Relaxed structures: P4/mmm BaNb4O6(001) on R-3 CaPdF6(11-20)

5 cells of BaNb4O6(001) on 2 of CaPdF6(11-20), with [110] along [1-10-1]; the film is strained by +2.2% and −3.9% in the plane and +0.8% along its normal. The learned potential PET-MAD placed the film on the substrate, for up to three pairs of terminations. DFT then relaxed up to 6 Å on each side of the interface, with the rest of the substrate held and the rest of the film rigid, and the same atoms of each slab alone.

The strained slab of P4/mmm BaNb4O6(001) alone (10 Ba, 40 Nb and 60 O atoms), relaxed in r2SCAN+rVV10:
110
Lattice="5.7043 0 0 2.4385 15.0514 0 0 0 28" pbc="T T F"
O 1.137 2.429 6.763
O 3.908 5.436 6.763
O 6.676 8.451 6.763
O 3.743 11.457 6.763
O 6.511 14.469 6.763
Ba 3.988 2.427 6.879
Ba 1.052 5.435 6.879
Ba 3.823 8.449 6.879
Ba 6.591 11.456 6.879
Ba 3.657 14.468 6.879
O 2.604 0.922 8.741
O 5.456 0.922 8.744
O 2.521 3.933 8.744
O 5.373 3.932 8.741
O 2.439 6.943 8.741
O 5.29 6.943 8.744
O 2.356 9.953 8.744
O 5.208 9.953 8.742
O 2.273 12.963 8.741
O 5.125 12.963 8.744
Nb 1.137 2.427 8.821
Nb 3.906 5.438 8.82
Nb 6.676 8.448 8.821
Nb 3.74 11.458 8.821
Nb 6.51 14.468 8.82
Nb 2.603 0.923 10.878
Nb 5.456 0.921 10.877
O 3.989 2.427 10.864
Nb 2.521 3.931 10.877
Nb 5.373 3.933 10.878
O 1.054 5.437 10.865
Nb 2.438 6.944 10.878
Nb 5.291 6.942 10.877
O 3.824 8.448 10.864
Nb 2.356 9.952 10.877
Nb 5.208 9.953 10.878
O 6.593 11.458 10.865
Nb 2.272 12.964 10.878
Nb 5.125 12.963 10.877
O 3.658 14.468 10.865
Nb 1.137 2.426 12.906
Nb 3.906 5.436 12.906
Nb 6.676 8.447 12.906
Nb 3.741 11.457 12.906
Nb 6.51 14.467 12.906
O 2.606 0.922 12.983
O 5.454 0.924 12.99
O 2.519 3.934 12.99
O 5.375 3.932 12.983
O 2.44 6.942 12.983
O 5.288 6.944 12.99
O 2.353 9.954 12.99
O 5.21 9.953 12.983
O 2.275 12.963 12.983
O 5.123 12.965 12.99
O 1.137 2.425 14.999
Ba 3.99 2.428 14.999
Ba 1.055 5.438 14.999
O 3.906 5.435 14.999
Ba 3.824 8.448 14.999
O 6.675 8.445 14.999
O 3.74 11.456 14.999
Ba 6.594 11.458 14.999
Ba 3.659 14.469 14.999
O 6.51 14.466 14.999
O 2.605 0.922 16.998
O 5.457 0.921 16.999
O 2.522 3.931 16.999
O 5.374 3.932 16.998
O 2.439 6.942 16.998
O 5.292 6.942 16.999
O 2.357 9.952 16.999
O 5.208 9.953 16.998
O 2.274 12.963 16.998
O 5.126 12.962 16.999
Nb 1.138 2.426 17.061
Nb 3.907 5.436 17.061
Nb 6.676 8.446 17.061
Nb 3.742 11.456 17.061
Nb 6.511 14.467 17.061
O 3.99 2.423 19.045
O 1.055 5.434 19.045
O 3.825 8.444 19.045
O 6.594 11.454 19.045
O 3.659 14.465 19.045
Nb 2.608 0.917 19.162
Nb 5.456 0.922 19.156
Nb 2.521 3.933 19.156
Nb 5.377 3.927 19.162
Nb 2.442 6.938 19.162
Nb 5.291 6.943 19.156
Nb 5.212 9.948 19.162
Nb 2.356 9.953 19.156
Nb 2.277 12.958 19.162
Nb 5.125 12.963 19.156
Nb 1.139 2.431 21.107
Nb 3.909 5.441 21.107
Nb 6.678 8.451 21.107
Nb 3.743 11.461 21.107
Nb 6.513 14.472 21.107
O 2.607 0.925 21.212
O 5.454 0.924 21.234
O 2.519 3.935 21.234
O 5.376 3.935 21.212
O 2.441 6.945 21.212
O 5.289 6.945 21.234
O 2.354 9.955 21.234
O 5.211 9.956 21.212
O 2.276 12.966 21.212
O 5.123 12.965 21.234

The interface (10 Ba, 16 Ca, 96 F, 40 Nb, 60 O and 16 Pd atoms), relaxed in r2SCAN+rVV10:
238
Lattice="5.7043 0 0 2.4385 15.0514 0 0 0 50.4" pbc="T T F"
F 2.009 0.229 6.853
F 3.228 7.755 6.853
F 4.578 0.406 7.581
F 5.798 7.931 7.581
F 2.948 2.508 7.989
F 4.167 10.034 7.989
Pd 2.931 0.628 8.416
Pd 4.15 8.153 8.416
F 4.145 6.285 8.903
F 5.364 13.81 8.903
Ca 3.508 4.232 9.245
Ca 4.727 11.758 9.245
F 1.25 0.829 9.383
F 5.589 3.382 9.429
F 2.47 8.355 9.383
F 6.809 10.908 9.429
F 3.892 1.003 10.077
F 5.111 8.529 10.077
F 1.378 5.46 10.228
F 2.597 12.986 10.228
F 2.332 3.119 10.775
F 3.551 10.645 10.775
Ca 5.705 0.17 11.045
Ca 6.924 7.696 11.045
Pd 0.635 3.895 11.122
Pd 1.855 11.421 11.122
F 4.57 4.611 11.49
F 5.789 12.137 11.49
F 5.704 2.305 11.95
F 6.923 9.831 11.95
F 3.133 6.895 11.994
F 4.352 14.421 11.994
F 3.131 1.699 12.73
F 4.351 9.224 12.73
F 1.418 4.46 12.768
F 2.637 11.986 12.768
F 5.749 6.913 12.857
F 6.968 14.439 12.857
Pd 2.852 0 13.546
Ca 3.462 3.763 13.546
Pd 4.071 7.526 13.546
Ca 4.681 11.289 13.546
F 1.174 0.612 14.235
F 2.394 8.138 14.235
F 3.762 5.841 14.401
F 4.982 13.367 14.401
F 5.394 3.103 14.531
F 6.614 10.629 14.531
F 3.772 0.66 15.09
F 4.991 8.186 15.09
F 0.919 5.447 15.22
F 2.138 12.973 15.22
F 2.287 3.151 15.386
F 3.507 10.676 15.386
Ca 0 0 16.075
Pd 0.61 3.763 16.075
Ca 1.219 7.526 16.075
Pd 1.829 11.289 16.075
F 4.636 4.375 16.764
F 5.855 11.901 16.764
F 6.005 2.078 16.93
F 7.224 9.604 16.93
F 3.152 6.866 17.06
F 4.371 14.392 17.06
F 1.529 4.423 17.619
F 2.748 11.949 17.619
F 3.161 1.685 17.749
F 4.38 9.21 17.749
F 5.749 6.913 17.915
F 6.968 14.439 17.915
Pd 2.852 0 18.604
Ca 3.462 3.763 18.604
Pd 4.071 7.526 18.604
Ca 4.681 11.289 18.604
F 1.174 0.612 19.293
F 2.394 8.138 19.293
F 3.762 5.841 19.459
F 4.982 13.367 19.459
F 5.394 3.103 19.589
F 6.614 10.629 19.589
F 3.772 0.66 20.148
F 4.991 8.186 20.148
F 0.919 5.447 20.278
F 2.138 12.973 20.278
F 2.287 3.151 20.444
F 3.507 10.676 20.444
Ca 0 0 21.133
Pd 0.61 3.763 21.133
Ca 1.219 7.526 21.133
Pd 1.829 11.289 21.133
F 5.829 11.854 21.773
F 4.319 14.089 21.757
F 4.642 4.356 21.855
F 5.98 2.093 21.994
F 7.221 9.606 22.017
F 3.181 7.049 22.194
F 3.272 1.326 22.471
F 1.587 4.335 22.708
F 2.748 11.868 22.733
F 6.949 14 22.866
F 5.942 6.552 23.057
F 4.812 8.95 23.347
Pd 5.133 14.733 23.351
Ca 3.541 3.232 23.502
Ca 4.727 11.078 23.529
F 0.845 0.311 23.763
Pd 4.168 7.13 23.846
F 3.519 5.295 24.412
F 4.475 13.185 24.371
F 2.461 7.677 24.68
F 5.173 2.668 24.809
F 3.596 0.206 24.946
F 6.467 11.524 24.917
Ca 7.876 13.672 24.958
Ca 1.3 5.685 25.066
F 1.968 3.418 25.151
F 3.376 11.322 25.33
F 5.185 7.095 25.487
Pd 0.923 1.887 25.861
Pd 1.878 10.368 26.076
F 5.679 0.297 26.48
F 6.002 4.31 26.998
F 5.854 9.67 26.95
F 2.368 1.154 27.069
F 3.642 3.736 27.13
F 1.932 6.593 27.109
F 3.377 9.442 27.114
F 7.48 12.854 27.076
Nb 4.896 3.826 28.499
Nb 4.714 9.714 28.566
Nb 2.171 0.79 29.029
O 0.638 2.35 29.085
Nb 1.98 6.731 29.075
O 6.182 8.278 29.142
O 3.364 11.196 29.097
O 6.075 11.218 29.099
Nb 7.491 12.856 29.053
O 3.237 14.302 29.101
O 6.051 14.304 29.106
O 3.645 2.274 29.166
O 3.518 5.273 29.163
O 6.233 5.285 29.196
O 3.457 8.232 29.193
Nb 0.723 2.225 31.101
Nb 3.535 2.246 31.146
O 1.906 9.769 31.147
Nb 3.259 11.304 31.11
Nb 6.145 11.281 31.102
O 5.012 0.746 31.194
O 2.074 3.761 31.164
Nb 3.429 5.296 31.185
Nb 6.315 5.276 31.187
O 4.842 6.764 31.23
Nb 6.256 8.232 31.158
Nb 3.37 8.255 31.193
O 4.671 12.782 31.176
Nb 3.201 14.286 31.167
Nb 6.069 14.282 31.175
Nb 2.15 0.752 33.203
Nb 4.925 3.746 33.219
Nb 1.986 6.765 33.214
Nb 4.759 9.78 33.207
Nb 7.527 12.775 33.193
O 3.547 2.246 33.308
O 0.691 2.253 33.279
O 6.304 5.249 33.333
O 3.454 5.251 33.327
O 3.377 8.279 33.332
O 6.229 8.283 33.311
O 3.284 11.271 33.277
O 6.138 11.273 33.275
O 3.208 14.285 33.301
O 6.055 14.284 33.303
O 2.152 0.741 35.296
Ba 5.005 0.744 35.296
Ba 2.07 3.754 35.296
O 4.921 3.751 35.296
O 1.987 6.762 35.296
Ba 4.84 6.764 35.296
Ba 1.905 9.775 35.296
O 4.756 9.772 35.296
Ba 4.674 12.785 35.296
O 7.525 12.782 35.296
O 0.686 2.249 37.312
O 3.537 2.249 37.307
O 3.455 5.259 37.312
O 6.306 5.259 37.307
O 3.371 8.27 37.307
O 6.224 8.27 37.312
O 3.29 11.28 37.312
O 6.141 11.28 37.307
O 3.206 14.29 37.307
O 6.059 14.29 37.312
Nb 2.152 0.743 37.391
Nb 4.922 3.753 37.391
Nb 1.987 6.763 37.391
Nb 4.756 9.774 37.391
Nb 7.526 12.784 37.391
Nb 0.685 2.247 39.421
Nb 3.537 2.251 39.422
Nb 3.454 5.257 39.421
Nb 6.306 5.261 39.422
Nb 3.372 8.271 39.422
Nb 6.224 8.267 39.421
Nb 3.289 11.277 39.421
Nb 6.141 11.282 39.422
Nb 3.206 14.292 39.422
Nb 6.058 14.288 39.421
O 5.003 0.741 39.451
O 2.068 3.751 39.451
O 4.837 6.762 39.451
O 1.902 9.772 39.451
O 4.672 12.782 39.451
Nb 2.152 0.744 41.474
Nb 4.922 3.754 41.474
Nb 1.987 6.764 41.474
Nb 4.756 9.775 41.474
Nb 7.525 12.785 41.474
O 0.686 2.249 41.556
O 3.535 2.249 41.561
O 3.455 5.259 41.556
O 6.304 5.259 41.561
O 3.369 8.27 41.561
O 6.225 8.27 41.556
O 3.29 11.28 41.556
O 6.138 11.28 41.561
O 3.204 14.29 41.561
O 6.059 14.29 41.556
Ba 5.007 0.749 43.433
Ba 2.072 3.759 43.433
Ba 4.841 6.769 43.433
Ba 1.907 9.78 43.433
Ba 4.676 12.79 43.433
O 2.146 0.736 43.529
O 4.915 3.746 43.529
O 1.98 6.756 43.529
O 4.75 9.767 43.529
O 7.519 12.777 43.529

The strained slab of P4/mmm BaNb4O6(001) alone (10 Ba, 40 Nb and 60 O atoms), relaxed in r2SCAN+rVV10:
110
Lattice="5.7043 0 0 2.4385 15.0514 0 0 0 28" pbc="T T F"
O 0.692 2.185 6.809
O 3.543 2.185 6.793
O 3.461 5.195 6.809
O 6.313 5.195 6.793
O 3.378 8.205 6.793
O 6.231 8.205 6.81
O 3.296 11.216 6.809
O 6.147 11.216 6.793
O 3.212 14.226 6.793
O 6.065 14.226 6.809
Nb 2.158 0.68 6.903
Nb 4.928 3.691 6.904
Nb 1.993 6.701 6.903
Nb 4.762 9.711 6.904
Nb 7.532 12.721 6.904
O 5.011 0.68 8.928
Nb 0.691 2.184 8.86
Nb 3.543 2.184 8.859
O 2.076 3.69 8.928
Nb 3.459 5.196 8.86
Nb 6.313 5.196 8.859
O 4.845 6.7 8.928
Nb 3.378 8.205 8.859
Nb 6.23 8.205 8.86
O 1.911 9.711 8.928
Nb 3.295 11.216 8.86
Nb 6.147 11.216 8.859
O 4.68 12.721 8.928
Nb 3.212 14.226 8.859
Nb 6.064 14.226 8.86
Nb 2.159 0.68 10.931
Nb 4.928 3.69 10.931
Nb 1.993 6.7 10.931
Nb 4.763 9.71 10.931
Nb 7.532 12.721 10.931
O 0.692 2.185 11.008
O 3.543 2.185 11.001
O 3.461 5.195 11.008
O 6.313 5.195 11.001
O 3.378 8.205 11.001
O 6.23 8.205 11.008
O 3.296 11.216 11.008
O 6.147 11.215 11.001
O 3.212 14.226 11.001
O 6.065 14.226 11.008
O 2.158 0.678 13.001
Ba 5.011 0.681 13.001
Ba 2.076 3.691 13.001
O 4.927 3.688 13.001
O 1.992 6.699 13.001
Ba 4.845 6.702 13.001
Ba 1.91 9.712 13.001
O 4.761 9.709 13.001
Ba 4.68 12.722 13.001
O 7.531 12.719 13.001
O 0.691 2.186 15.017
O 3.542 2.186 15.011
O 3.46 5.197 15.017
O 6.312 5.196 15.011
O 3.377 8.207 15.011
O 6.23 8.207 15.017
O 3.295 11.217 15.017
O 6.146 11.217 15.011
O 3.211 14.227 15.011
O 6.064 14.227 15.017
Nb 2.158 0.68 15.095
Nb 4.927 3.69 15.095
Nb 1.992 6.7 15.095
Nb 4.762 9.711 15.095
Nb 7.531 12.721 15.095
Nb 0.691 2.184 17.125
Nb 3.542 2.188 17.127
Nb 3.46 5.194 17.125
Nb 6.312 5.198 17.127
Nb 3.377 8.209 17.127
Nb 6.229 8.204 17.125
Nb 3.294 11.215 17.125
Nb 6.146 11.219 17.127
Nb 3.212 14.229 17.127
Nb 6.064 14.225 17.125
O 5.008 0.678 17.156
O 2.073 3.688 17.156
O 4.843 6.699 17.156
O 1.908 9.709 17.156
O 4.677 12.719 17.156
Nb 2.158 0.681 19.178
Nb 4.927 3.691 19.178
Nb 1.992 6.702 19.178
Nb 4.761 9.712 19.178
Nb 7.531 12.722 19.178
O 0.692 2.186 19.261
O 3.54 2.186 19.265
O 3.461 5.197 19.261
O 6.309 5.196 19.265
O 3.374 8.207 19.265
O 6.23 8.207 19.261
O 3.295 11.217 19.261
O 6.144 11.217 19.265
O 3.209 14.227 19.265
O 6.065 14.227 19.261
Ba 5.012 0.686 21.138
Ba 2.077 3.696 21.138
Ba 4.847 6.707 21.138
Ba 1.912 9.717 21.138
Ba 4.681 12.727 21.138
O 2.151 0.673 21.233
O 4.92 3.683 21.233
O 1.986 6.694 21.233
O 4.755 9.704 21.233
O 7.524 12.714 21.233
